Relaxed crystal structures

CrSeI (P3m1), relaxed in r2SCAN+rVV10:
{"group": "P3m1", "cell": {"a": 3.76, "c": 6.313}, "sites": [["Cr", "1a", 0, 0, 0], ["Se", "1b", "1/3", "2/3", 0.2014], ["I", "1c", "2/3", "1/3", 0.7232]]}

CrTeI (P3m1), relaxed in r2SCAN+rVV10:
{"group": "P3m1", "cell": {"a": 3.918, "c": 6.663}, "sites": [["Cr", "1a", 0, 0, 0], ["Te", "1b", "1/3", "2/3", 0.2227], ["I", "1c", "2/3", "1/3", 0.7475]]}

CrTeI (R3m), relaxed in r2SCAN+rVV10:
{"group": "R3m", "cell": {"a": 3.914, "c": 20.086}, "sites": [["Cr", "3a", 0, 0, 0], ["Te", "3a", 0, 0, 0.2594], ["I", "3a", 0, 0, 0.7506]]}

CrSeI (P-3m1), relaxed in r2SCAN+rVV10:
{"group": "P-3m1", "cell": {"a": 3.759, "c": 12.699}, "sites": [["Cr", "2c", 0, 0, 0.2177], ["Se", "2d", "1/3", "2/3", 0.1181], ["I", "2d", "2/3", "1/3", 0.3572]]}

CrSeBr (P-3m1), relaxed in r2SCAN+rVV10:
{"group": "P-3m1", "cell": {"a": 3.606, "c": 12.25}, "sites": [["Cr", "2c", 0, 0, 0.2361], ["Se", "2d", "1/3", "2/3", 0.1271], ["Br", "2d", "2/3", "1/3", 0.3665]]}

CrSBr (P-3m1), relaxed in r2SCAN+rVV10:
{"group": "P-3m1", "cell": {"a": 3.507, "c": 11.96}, "sites": [["Cr", "2c", 0, 0, 0.2242], ["S", "2d", "1/3", "2/3", 0.1245], ["Br", "2d", "2/3", "1/3", 0.3618]]}

Cr2Se2IBr (P3m1), relaxed in r2SCAN+rVV10:
{"group": "P3m1", "cell": {"a": 3.687, "c": 12.454}, "sites": [["Cr", "1a", 0, 0, 0.2265], ["Cr", "1a", 0, 0, 0.7733], ["Se", "1b", "1/3", "2/3", 0.1218], ["Se", "1c", "2/3", "1/3", 0.877], ["Br", "1c", "2/3", "1/3", 0.3526], ["I", "1b", "1/3", "2/3", 0.6292]]}

Cr2Se2IBr (Pmm2), relaxed in r2SCAN+rVV10:
{"group": "Pmm2", "cell": {"a": 3.696, "b": 5.013, "c": 8.259}, "sites": [["Cr", "1a", 0, 0, 0.1297], ["Cr", "1d", 0.5, 0.5, 0.8727], ["Se", "1b", 0, 0.5, 0.08], ["Se", "1c", 0.5, 0, 0.922], ["Br", "1c", 0.5, 0, 0.3395], ["I", "1b", 0, 0.5, 0.6349]]}

Cr2Se2IBr (Pm), relaxed in r2SCAN+rVV10:
{"group": "Pm", "cell": {"a": 6.361, "b": 3.688, "c": 6.297, "beta": 89.43}, "sites": [["Cr", "1a", 0, 0, 0], ["Cr", "1b", 0.507, 0.5, -0.0025], ["Se", "1a", 0.3352, 0, 0.2019], ["Se", "1b", 0.8349, 0.5, 0.2104], ["Br", "1a", 0.6731, 0, 0.7515], ["I", "1b", 0.1717, 0.5, 0.7163]]}

Cr2Se2IBr (Imm2), relaxed in r2SCAN+rVV10:
{"group": "Imm2", "cell": {"a": 7.626, "b": 7.525, "c": 10.539}, "sites": [["Cr", "4c", 0.2313, 0, 0.117], ["Cr", "4d", 0, 0.2382, 0.8812], ["Se", "4c", 0.2238, 0, 0.8831], ["Se", "4d", 0, 0.2314, 0.1168], ["Br", "4c", 0.2665, 0, 0.3672], ["I", "4d", 0, 0.2474, 0.6159]]}
